Relaxed structures: Cmcm Zr3AlN(021) on C2/m NbTe2(20-1)

3 cells of Zr3AlN(021) on 3 of NbTe2(20-1), with [100] along [1-12]; the film is strained by +2.4% and −2.6% in the plane and +0.4% along its normal. The learned potential PET-MAD placed the film on the substrate, for up to three pairs of terminations. DFT then relaxed up to 6 Å on each side of the interface, with the rest of the substrate held and the rest of the film rigid, and the same atoms of each slab alone.

The interface (18 Al, 18 N, 18 Nb, 36 Te and 54 Zr atoms), relaxed in r2SCAN+rVV10:
144
Lattice="-1.8391 9.7356 0 -11.0349 0 0 0 0 40.32" pbc="T T F"
Te -11.035 8.593 7.13
Te -7.357 8.593 7.13
Te -3.679 8.593 7.13
Te -9.201 5.496 7.167
Te -5.522 5.496 7.167
Te -1.844 5.496 7.167
Te -11.039 2.143 7.654
Te -7.36 2.143 7.654
Te -3.682 2.143 7.654
Nb -9.194 9.268 9.046
Nb -5.515 9.268 9.046
Nb -1.837 9.268 9.046
Nb -11.041 6.5 9.093
Nb -7.363 6.5 9.093
Nb -3.685 6.5 9.093
Nb -9.199 3.723 9.165
Nb -5.521 3.723 9.165
Nb -1.843 3.723 9.165
Te -9.2 1.115 10.521
Te -5.521 1.115 10.521
Te -1.843 1.115 10.521
Te -9.199 7.465 11.012
Te -5.521 7.465 11.012
Te -1.843 7.465 11.012
Te -11.038 4.408 11.069
Te -7.359 4.408 11.069
Te -3.681 4.408 11.069
Te -11.005 1.998 13.815
Te -3.598 2.008 13.819
Te -7.317 2.038 13.904
Te -11.018 8.668 13.856
Te -3.635 8.676 13.864
Te -7.299 8.745 14.103
Te -9.236 5.306 14.291
Te -1.759 5.327 14.278
Te -5.486 5.405 14.477
Nb -9.23 2.784 15.749
Nb -5.379 2.78 15.747
Nb -1.794 2.776 15.738
Nb -3.392 6.889 15.84
Nb -12.843 9.654 15.786
Nb -9.39 9.659 15.829
Nb -3.338 0.1 15.903
Nb -7.623 6.788 15.872
Nb -11.005 6.88 15.897
Te -3.594 4.346 17.311
Te -7.298 4.236 17.38
Te -11.002 4.362 17.451
Te -5.426 0.992 17.747
Te -5.526 7.517 17.678
Te -9.223 1.063 17.755
Te -9.228 7.674 17.843
Te -1.628 1.118 17.852
Te -1.773 7.625 17.87
Zr -3.495 2.805 19.833
Zr -4.017 6.022 19.802
Zr -4.801 9.287 19.883
Al -9.176 5.08 20.235
Al -8.565 1.908 20.275
Zr -6.504 3.935 20.322
Zr -1.108 4.785 20.324
Al -9.924 8.448 20.337
Zr -7.129 7.149 20.374
Zr -5.916 0.692 20.548
Zr -0.575 1.545 20.477
Zr -1.83 8.007 20.655
N -5.724 5.735 21.39
N -5.117 2.504 21.453
N -6.349 8.953 21.476
Zr -9.749 3.424 22.424
Zr -10.373 6.633 22.427
Zr -9.13 0.195 22.465
Zr -3.723 1.054 22.531
Zr -4.38 4.293 22.492
Zr -4.939 7.513 22.495
Al -1.671 3.083 22.615
Al -2.261 6.158 22.677
Al -2.925 9.567 22.704
Zr -6.782 2.25 23.086
Zr -7.392 5.462 23.053
Zr -8.002 8.679 23.076
N -8.947 1.909 23.896
N -9.557 5.138 23.893
N -10.166 8.381 23.887
Zr -12.361 8.063 24.649
Zr -11.132 1.604 24.676
Zr -11.719 4.814 24.704
Al -5.202 0.795 25.061
Al -5.815 4.04 25.061
Al -6.428 7.285 25.061
Zr -8.162 0.369 25.312
Zr -3.127 2.779 25.276
Zr -8.775 3.614 25.312
Zr -3.741 6.024 25.276
Zr -9.388 6.86 25.312
Zr -4.354 9.27 25.276
N -1.722 1.33 26.316
N -2.335 4.575 26.316
N -2.948 7.82 26.316
Zr -6.323 2.301 27.315
Zr -6.936 5.547 27.315
Zr -7.549 8.792 27.315
Zr -0.931 3.126 27.355
Zr -1.544 6.371 27.355
Zr -2.157 9.616 27.355
Al -9.283 1.872 27.566
Al -9.896 5.118 27.566
Al -10.509 8.363 27.566
Zr -3.36 1.071 27.945
Zr -3.973 4.317 27.945
Zr -4.586 7.562 27.945
N -5.52 0.772 28.746
N -6.133 4.017 28.746
N -6.746 7.262 28.746
Zr -7.689 0.447 29.529
Zr -8.302 3.693 29.529
Zr -8.915 6.938 29.529
Al -2.385 2.876 29.939
Al -2.998 6.122 29.939
Al -3.611 9.367 29.939
Zr -10.748 1.631 30.158
Zr -5.345 2.486 30.181
Zr -11.361 4.876 30.158
Zr -5.958 5.731 30.181
Zr -11.974 8.121 30.158
Zr -6.571 8.977 30.181
N -9.308 0.195 31.135
N -9.921 3.44 31.135
N -10.535 6.685 31.135
Zr -8.51 1.998 32.147
Zr -9.123 5.243 32.147
Zr -9.736 8.488 32.147
Zr -2.803 1.094 32.342
Zr -3.416 4.339 32.342
Zr -4.029 7.584 32.342
Al -5.856 0.771 32.441
Al -6.469 4.016 32.441
Al -7.082 7.261 32.441
Zr -11.432 3.182 32.849
Zr -12.045 6.427 32.849
Zr -12.658 9.673 32.849
N -2.37 2.848 33.264
N -2.983 6.093 33.264
N -3.596 9.338 33.264

The strained slab of Cmcm Zr3AlN(021) alone (18 Al, 18 N and 54 Zr atoms), relaxed in r2SCAN+rVV10:
90
Lattice="-1.8391 9.7356 0 -11.0349 0 0 0 0 26.88" pbc="T T F"
Zr -3.365 2.839 6.778
Zr -3.978 6.083 6.778
Zr -4.591 9.329 6.778
Al -8.433 1.971 7.022
Al -9.045 5.217 7.022
Al -9.659 8.461 7.022
Zr -5.771 0.75 7.26
Zr -0.518 1.63 7.32
Zr -6.383 3.995 7.26
Zr -1.131 4.875 7.32
Zr -6.996 7.24 7.26
Zr -1.743 8.122 7.32
N -5.032 2.546 8.303
N -5.645 5.791 8.303
N -6.258 9.037 8.303
Zr -9.115 0.24 9.219
Zr -9.728 3.485 9.219
Zr -10.342 6.73 9.219
Zr -3.67 1.097 9.384
Zr -4.283 4.342 9.384
Zr -4.896 7.587 9.384
Al -1.633 3.098 9.483
Al -2.246 6.343 9.483
Al -2.859 9.588 9.483
Zr -6.729 2.281 9.879
Zr -7.342 5.526 9.879
Zr -7.955 8.771 9.879
N -8.907 1.964 10.682
N -9.52 5.209 10.682
N -10.133 8.454 10.682
Zr -11.091 1.651 11.483
Zr -11.704 4.896 11.483
Zr -12.317 8.141 11.483
Al -5.168 0.859 11.874
Al -5.781 4.104 11.874
Al -6.394 7.349 11.874
Zr -8.128 0.433 12.125
Zr -3.094 2.843 12.089
Zr -8.741 3.679 12.125
Zr -3.707 6.089 12.089
Zr -9.354 6.924 12.125
Zr -4.32 9.334 12.089
N -1.688 1.394 13.13
N -2.302 4.639 13.13
N -2.915 7.885 13.13
Zr -6.289 2.366 14.128
Zr -6.902 5.611 14.128
Zr -7.515 8.856 14.128
Zr -0.897 3.19 14.169
Zr -1.51 6.435 14.169
Zr -2.123 9.68 14.169
Al -9.249 1.937 14.379
Al -9.862 5.182 14.379
Al -10.475 8.427 14.379
Zr -3.326 1.136 14.759
Zr -3.939 4.381 14.759
Zr -4.552 7.626 14.759
N -5.487 0.836 15.56
N -6.099 4.081 15.56
N -6.713 7.327 15.56
Zr -7.655 0.512 16.342
Zr -8.268 3.757 16.342
Zr -8.881 7.002 16.342
Al -2.351 2.941 16.753
Al -2.964 6.186 16.753
Al -3.577 9.431 16.753
Zr -10.714 1.695 16.972
Zr -5.311 2.55 16.994
Zr -11.328 4.94 16.972
Zr -5.924 5.796 16.994
Zr -11.941 8.185 16.972
Zr -6.537 9.041 16.994
N -9.275 0.259 17.948
N -9.888 3.504 17.948
N -10.501 6.749 17.948
Zr -8.477 2.062 18.96
Zr -9.09 5.307 18.96
Zr -9.703 8.552 18.96
Zr -2.77 1.158 19.155
Zr -3.383 4.403 19.155
Zr -3.996 7.648 19.155
Al -5.823 0.835 19.255
Al -6.436 4.08 19.255
Al -7.049 7.326 19.255
Zr -10.785 0.001 19.662
Zr -11.399 3.247 19.662
Zr -12.011 6.492 19.662
N -2.336 2.912 20.077
N -2.949 6.157 20.077
N -3.562 9.403 20.077

The interface (18 Al, 18 N, 18 Nb, 36 Te and 54 Zr atoms), relaxed in r2SCAN+rVV10:
144
Lattice="-1.8391 9.7356 0 -11.0349 0 0 0 0 40.32" pbc="T T F"
Te -9.201 5.496 7.398
Te -5.522 5.496 7.398
Te -1.844 5.496 7.398
Te -11.035 8.593 7.361
Te -7.357 8.593 7.361
Te -3.679 8.593 7.361
Te -11.039 2.143 7.886
Te -7.36 2.143 7.886
Te -3.682 2.143 7.886
Nb -11.041 6.5 9.325
Nb -7.363 6.5 9.325
Nb -3.685 6.5 9.325
Nb -9.194 9.268 9.277
Nb -5.515 9.268 9.277
Nb -1.837 9.268 9.277
Nb -9.199 3.723 9.397
Nb -5.521 3.723 9.397
Nb -1.843 3.723 9.397
Te -9.2 1.115 10.752
Te -5.521 1.115 10.752
Te -1.843 1.115 10.752
Te -9.199 7.465 11.243
Te -5.521 7.465 11.243
Te -1.843 7.465 11.243
Te -11.038 4.408 11.3
Te -7.359 4.408 11.3
Te -3.681 4.408 11.3
Te -7.156 2.035 13.989
Te -3.657 1.992 14.046
Te -7.191 8.729 14.054
Te -3.662 8.689 14.102
Te -11.022 2.072 14.25
Te -10.977 8.786 14.313
Te -5.408 5.298 14.559
Te -1.916 5.274 14.562
Te -9.103 5.511 14.636
Nb -8.859 2.855 15.897
Nb -7.036 6.964 16.04
Nb -3.57 0.023 16.137
Nb -6.86 0.123 16.063
Nb -2.057 2.704 16.064
Nb -5.407 2.756 16.076
Nb -11.308 6.845 16.082
Nb -3.651 6.92 16.114
Nb -2.082 9.634 16.126
Te -11.002 4.223 17.217
Te -7.211 4.415 17.542
Te -9.003 0.889 17.68
Te -9.089 7.578 17.744
Te -3.653 4.357 17.791
Te -5.442 7.633 18.123
Te -1.928 7.591 18.114
Te -1.739 1.059 18.206
Te -5.359 1.042 18.29
Zr -9.385 3.87 19.584
N -10.2 2.13 20.145
N -10.733 5.32 20.116
N -11.273 8.542 20.248
Zr -4.26 6.236 20.448
Zr -3.734 3.027 20.494
Zr -9.875 7.11 20.531
Zr -5.049 9.524 20.463
Zr -8.78 0.691 20.601
Al -6.683 2.696 20.777
Al -7.191 5.621 20.769
Al -7.877 9.193 20.814
Zr -2.01 8.298 21.215
Zr -0.794 1.846 21.268
Zr -1.33 5.026 21.267
N -3.049 1.475 21.935
N -3.594 4.697 21.921
N -4.279 7.961 21.871
Zr -6.43 7.605 22.721
Zr -5.186 1.19 22.809
Zr -5.715 4.393 22.827
Al -10.297 0.39 23.22
Al -11.494 6.857 23.228
Al -10.887 3.616 23.271
Zr -8.205 2.365 23.399
Zr -2.842 3.179 23.398
Zr -8.799 5.578 23.364
Zr -3.472 6.434 23.364
Zr -9.427 8.845 23.403
Zr -4.115 9.656 23.357
N -6.806 0.912 24.423
N -7.387 4.156 24.42
N -8.018 7.379 24.404
Zr -0.363 1.874 25.418
Zr -0.976 5.119 25.418
Zr -1.589 8.364 25.418
Zr -6.006 2.698 25.458
Zr -6.619 5.943 25.458
Zr -7.232 9.188 25.458
Al -3.323 1.445 25.669
Al -3.936 4.69 25.669
Al -4.549 7.935 25.669
Zr -8.434 0.644 26.048
Zr -9.048 3.889 26.048
Zr -9.661 7.134 26.048
N -10.603 0.332 26.852
N -11.216 3.578 26.852
N -11.829 6.823 26.852
Zr -1.735 0.018 27.656
Zr -2.348 3.263 27.656
Zr -2.961 6.508 27.656
Al -7.455 2.463 28.035
Al -8.068 5.708 28.035
Al -8.681 8.953 28.035
Zr -4.767 1.202 28.25
Zr -5.38 4.447 28.25
Zr -5.993 7.692 28.25
Zr -10.415 2.037 28.286
Zr -11.028 5.282 28.286
Zr -11.641 8.528 28.286
N -3.982 3.004 29.281
N -4.595 6.249 29.281
N -5.208 9.494 29.281
Zr -7.997 0.718 30.251
Zr -8.61 3.963 30.251
Zr -9.223 7.208 30.251
Zr -2.589 1.552 30.399
Zr -3.202 4.798 30.399
Zr -3.815 8.043 30.399
Al -10.981 0.284 30.472
Al -11.594 3.529 30.472
Al -12.207 6.775 30.472
Zr -5.651 2.75 30.883
Zr -6.264 5.995 30.883
Zr -6.877 9.241 30.883
N -7.78 2.434 31.691
N -8.393 5.68 31.691
N -9.006 8.925 31.691
Zr -9.969 2.104 32.408
Zr -10.582 5.349 32.408
Zr -11.195 8.594 32.408
Zr -1.372 0.102 33.001
Al -4.097 1.318 32.961
Zr -1.985 3.347 33.001
Al -4.71 4.563 32.961
Zr -2.598 6.592 33.001
Al -5.323 7.808 32.961
Zr -7.062 0.882 33.069
Zr -7.675 4.127 33.069
Zr -8.288 7.372 33.069

The strained slab of Cmcm Zr3AlN(021) alone (18 Al, 18 N and 54 Zr atoms), relaxed in r2SCAN+rVV10:
90
Lattice="-1.8391 9.7356 0 -11.0349 0 0 0 0 26.88" pbc="T T F"
N -10.113 2.033 6.896
N -10.726 5.278 6.897
N -11.339 8.523 6.896
Zr -8.744 0.617 7.405
Zr -9.356 3.862 7.405
Zr -9.97 7.107 7.405
Zr -3.691 3.025 7.582
Zr -4.304 6.27 7.582
Zr -4.918 9.515 7.582
Al -6.596 2.633 7.702
Al -7.209 5.881 7.702
Al -7.823 9.127 7.702
Zr -0.743 1.817 8.055
Zr -1.355 5.062 8.056
Zr -1.969 8.307 8.056
N -2.943 1.481 8.939
N -3.557 4.726 8.939
N -4.17 7.971 8.939
Zr -5.082 1.169 9.771
Zr -5.696 4.414 9.77
Zr -6.308 7.659 9.77
Al -10.193 0.378 10.082
Al -10.806 3.623 10.082
Al -11.419 6.869 10.082
Zr -8.089 2.361 10.306
Zr -8.702 5.606 10.306
Zr -9.315 8.852 10.306
Zr -2.742 3.205 10.361
Zr -3.355 6.45 10.361
Zr -3.968 9.696 10.361
N -6.708 0.914 11.366
N -7.321 4.159 11.366
N -7.934 7.404 11.366
Zr -11.294 1.889 12.359
Zr -5.901 2.713 12.4
Zr -11.907 5.134 12.359
Zr -6.515 5.958 12.4
Zr -12.52 8.379 12.359
Zr -7.128 9.203 12.4
Al -3.218 1.46 12.61
Al -3.831 4.705 12.61
Al -4.444 7.95 12.61
Zr -8.33 0.659 12.99
Zr -8.943 3.904 12.99
Zr -9.556 7.149 12.99
N -10.498 0.347 13.793
N -11.112 3.593 13.793
N -11.725 6.838 13.793
Zr -1.63 0.033 14.597
Zr -2.243 3.278 14.597
Zr -2.857 6.523 14.597
Al -7.35 2.478 14.976
Al -7.963 5.723 14.976
Al -8.576 8.968 14.976
Zr -4.663 1.217 15.191
Zr -10.31 2.052 15.227
Zr -5.276 4.462 15.191
Zr -10.923 5.298 15.227
Zr -5.889 7.707 15.191
Zr -11.536 8.543 15.227
N -3.878 3.019 16.222
N -4.49 6.264 16.222
N -5.104 9.509 16.222
Zr -7.893 0.733 17.193
Zr -8.506 3.978 17.193
Zr -9.119 7.223 17.193
Zr -2.485 1.567 17.34
Zr -3.098 4.812 17.34
Zr -3.711 8.058 17.34
Al -10.877 0.299 17.413
Al -11.49 3.544 17.413
Al -12.103 6.79 17.413
Zr -5.547 2.765 17.825
Zr -6.16 6.01 17.825
Zr -6.773 9.255 17.825
N -7.676 2.449 18.633
N -8.289 5.695 18.633
N -8.902 8.94 18.633
Zr -9.865 2.119 19.35
Zr -10.478 5.364 19.35
Zr -11.091 8.609 19.35
Zr -1.268 0.117 19.942
Al -3.992 1.333 19.902
Zr -1.881 3.362 19.942
Al -4.605 4.578 19.902
Zr -2.494 6.607 19.942
Al -5.218 7.823 19.902
Zr -6.957 0.897 20.01
Zr -7.57 4.142 20.01
Zr -8.184 7.387 20.01

The interface (18 Al, 18 N, 18 Nb, 36 Te and 54 Zr atoms), relaxed in r2SCAN+rVV10:
144
Lattice="-1.8391 9.7356 0 -11.0349 0 0 0 0 40.32" pbc="T T F"
Te -9.201 5.496 7.327
Te -5.522 5.496 7.327
Te -1.844 5.496 7.327
Te -11.035 8.593 7.289
Te -7.357 8.593 7.289
Te -3.679 8.593 7.289
Te -11.039 2.143 7.814
Te -7.36 2.143 7.814
Te -3.682 2.143 7.814
Nb -9.194 9.268 9.206
Nb -5.515 9.268 9.206
Nb -1.837 9.268 9.206
Nb -9.199 3.723 9.325
Nb -5.521 3.723 9.325
Nb -1.843 3.723 9.325
Nb -11.041 6.5 9.253
Nb -7.363 6.5 9.253
Nb -3.685 6.5 9.253
Te -9.2 1.115 10.68
Te -5.521 1.115 10.68
Te -1.843 1.115 10.68
Te -11.038 4.408 11.229
Te -7.359 4.408 11.229
Te -3.681 4.408 11.229
Te -9.199 7.465 11.171
Te -5.521 7.465 11.171
Te -1.843 7.465 11.171
Te -3.582 2.035 14.007
Te -7.12 2.125 13.986
Te -7.219 8.744 14.017
Te -3.65 8.744 14.024
Te -2.046 5.329 14.346
Te -10.926 8.875 14.42
Te -10.735 2.212 14.472
Te -5.459 5.322 14.526
Te -9.173 5.642 14.552
Nb -11.508 6.737 15.944
Nb -3.579 0 16.04
Nb -6.81 0.259 16.026
Nb -1.939 2.834 15.974
Nb -8.425 3.374 15.99
Nb -7.048 6.973 15.999
Nb -5.337 2.839 16.053
Nb -3.791 6.963 16.1
Nb -2.13 9.611 16.081
Te -10.901 4.33 17.279
Te -9.036 1.181 17.516
Te -3.507 4.38 17.631
Te -9.255 7.667 17.575
Te -1.803 1.071 18.025
Te -1.955 7.612 18.02
Te -6.949 4.493 18.076
Te -5.549 7.761 18.118
Te -5.372 1.092 18.199
N -10.382 2.657 19.969
N -10.909 5.946 19.975
N -11.526 9.208 20.018
Zr -9.54 9.546 20.024
Zr -8.396 2.962 20.149
Zr -8.958 6.286 20.158
Al -3.336 3.95 20.472
Al -2.667 0.683 20.608
Al -3.878 7.095 20.63
Zr -11.362 4.192 20.863
Zr -11.969 7.437 20.887
Zr -6.541 8.371 20.943
Zr -10.727 0.941 20.965
Zr -5.354 1.883 20.998
Zr -5.987 5.093 20.969
N -6.213 0.036 21.855
N -6.84 3.284 21.888
N -7.416 6.549 21.869
Zr -7.687 1.461 22.886
Zr -2.367 2.329 22.875
Zr -8.29 4.726 22.888
Zr -2.97 5.543 22.868
Zr -8.884 7.976 22.869
Zr -3.591 8.811 22.874
Al -10.36 2.747 23.241
Al -10.963 5.969 23.227
Al -11.577 9.197 23.263
Zr -4.651 0.288 23.595
Zr -5.279 3.543 23.61
Zr -5.864 6.775 23.588
N -2.487 0.613 24.344
N -3.102 3.855 24.349
N -3.7 7.092 24.345
Zr -0.326 0.911 25.158
Zr -0.939 4.156 25.158
Zr -1.553 7.401 25.158
Al -6.255 1.711 25.536
Al -6.868 4.956 25.536
Al -7.481 8.201 25.536
Zr -3.294 2.137 25.787
Zr -8.942 2.972 25.751
Zr -3.907 5.382 25.787
Zr -9.555 6.217 25.751
Zr -4.521 8.627 25.787
Zr -10.168 9.462 25.751
N -9.734 1.176 26.792
N -10.347 4.421 26.792
N -10.96 7.666 26.792
Zr -5.133 0.204 27.79
Zr -11.138 2.626 27.831
Zr -5.746 3.45 27.79
Zr -11.752 5.871 27.831
Zr -6.359 6.695 27.79
Zr -12.365 9.116 27.831
Al -2.174 0.633 28.041
Al -2.787 3.879 28.041
Al -3.4 7.124 28.041
Zr -8.114 1.425 28.465
Zr -8.727 4.671 28.465
Zr -9.34 7.916 28.465
N -5.926 1.735 29.22
N -6.539 4.98 29.22
N -7.152 8.226 29.22
Zr -3.758 2.054 30.043
Zr -4.371 5.3 30.043
Zr -4.984 8.545 30.043
Zr -0.69 0.867 30.532
Al -9.689 2.87 30.462
Zr -1.303 4.112 30.532
Al -10.302 6.116 30.462
Zr -1.916 7.357 30.532
Al -10.915 9.361 30.462
Zr -6.124 0.013 30.684
Zr -6.738 3.258 30.684
Zr -7.351 6.504 30.684
N -2.056 2.318 31.577
N -2.669 5.563 31.577
N -3.282 8.808 31.577
Zr -8.533 1.419 32.618
Zr -9.146 4.664 32.618
Zr -9.759 7.909 32.618
Zr -2.756 0.531 32.678
Zr -3.37 3.776 32.678
Zr -3.983 7.022 32.678
Al -5.438 1.753 32.899
Al -6.051 4.999 32.899
Al -6.664 8.244 32.899
Zr -11.428 2.608 33.115
Zr -12.041 5.854 33.115
Zr -12.654 9.099 33.115

The strained slab of Cmcm Zr3AlN(021) alone (18 Al, 18 N and 54 Zr atoms), relaxed in r2SCAN+rVV10:
90
Lattice="-1.8391 9.7356 0 -11.0349 0 0 0 0 26.88" pbc="T T F"
N -10.34 2.719 6.806
N -10.953 5.964 6.806
N -11.566 9.209 6.806
Zr -8.389 3.048 7.284
Zr -9.002 6.293 7.284
Zr -9.615 9.538 7.284
Al -2.825 0.646 7.591
Al -3.438 3.891 7.592
Al -4.051 7.136 7.592
Zr -10.787 0.963 7.742
Zr -11.4 4.208 7.742
Zr -12.013 7.453 7.742
Zr -5.443 1.88 7.92
Zr -6.056 5.125 7.92
Zr -6.669 8.371 7.92
N -6.222 0.068 8.931
N -6.835 3.313 8.931
N -7.448 6.558 8.93
Zr -2.316 2.344 9.85
Zr -2.929 5.589 9.85
Zr -3.542 8.835 9.85
Zr -7.681 1.497 9.934
Zr -8.294 4.742 9.934
Zr -8.907 7.987 9.934
Al -10.357 2.742 10.136
Al -10.97 5.987 10.136
Al -11.583 9.232 10.136
Zr -4.623 0.316 10.543
Zr -5.236 3.561 10.543
Zr -5.849 6.806 10.543
N -2.441 0.636 11.306
N -3.054 3.881 11.306
N -3.667 7.126 11.306
Zr -0.29 0.937 12.123
Zr -0.903 4.182 12.123
Zr -1.516 7.427 12.123
Al -6.218 1.737 12.501
Al -6.831 4.982 12.501
Al -7.444 8.227 12.501
Zr -8.906 2.998 12.716
Zr -9.519 6.243 12.716
Zr -10.132 9.488 12.716
Zr -3.258 2.163 12.752
Zr -3.871 5.408 12.752
Zr -4.484 8.653 12.752
N -9.698 1.202 13.757
N -10.311 4.447 13.757
N -10.924 7.692 13.757
Zr -5.097 0.23 14.755
Zr -11.102 2.651 14.796
Zr -5.71 3.475 14.755
Zr -11.715 5.897 14.796
Zr -6.323 6.721 14.755
Zr -12.328 9.142 14.796
Al -2.138 0.659 15.006
Al -2.751 3.905 15.006
Al -3.364 7.15 15.006
Zr -8.077 1.452 15.43
Zr -8.691 4.697 15.43
Zr -9.303 7.942 15.43
N -5.89 1.761 16.185
N -6.503 5.006 16.185
N -7.116 8.252 16.185
Zr -3.722 2.08 17.008
Zr -4.335 5.325 17.008
Zr -4.948 8.571 17.008
Al -9.653 2.897 17.427
Al -10.266 6.142 17.427
Al -10.879 9.387 17.427
Zr -0.654 0.893 17.497
Zr -1.267 4.138 17.497
Zr -1.88 7.383 17.497
Zr -6.088 0.039 17.649
Zr -6.701 3.284 17.649
Zr -7.314 6.53 17.649
N -2.02 2.344 18.542
N -2.633 5.589 18.542
N -3.246 8.834 18.542
Zr -2.72 0.557 19.643
Zr -8.497 1.445 19.583
Zr -3.333 3.802 19.643
Zr -9.11 4.69 19.583
Zr -3.946 7.048 19.643
Zr -9.723 7.935 19.583
Al -5.402 1.779 19.864
Al -6.014 5.025 19.864
Al -6.628 8.27 19.864
Zr -11.392 2.634 20.08
Zr -12.005 5.88 20.08
Zr -12.618 9.125 20.08
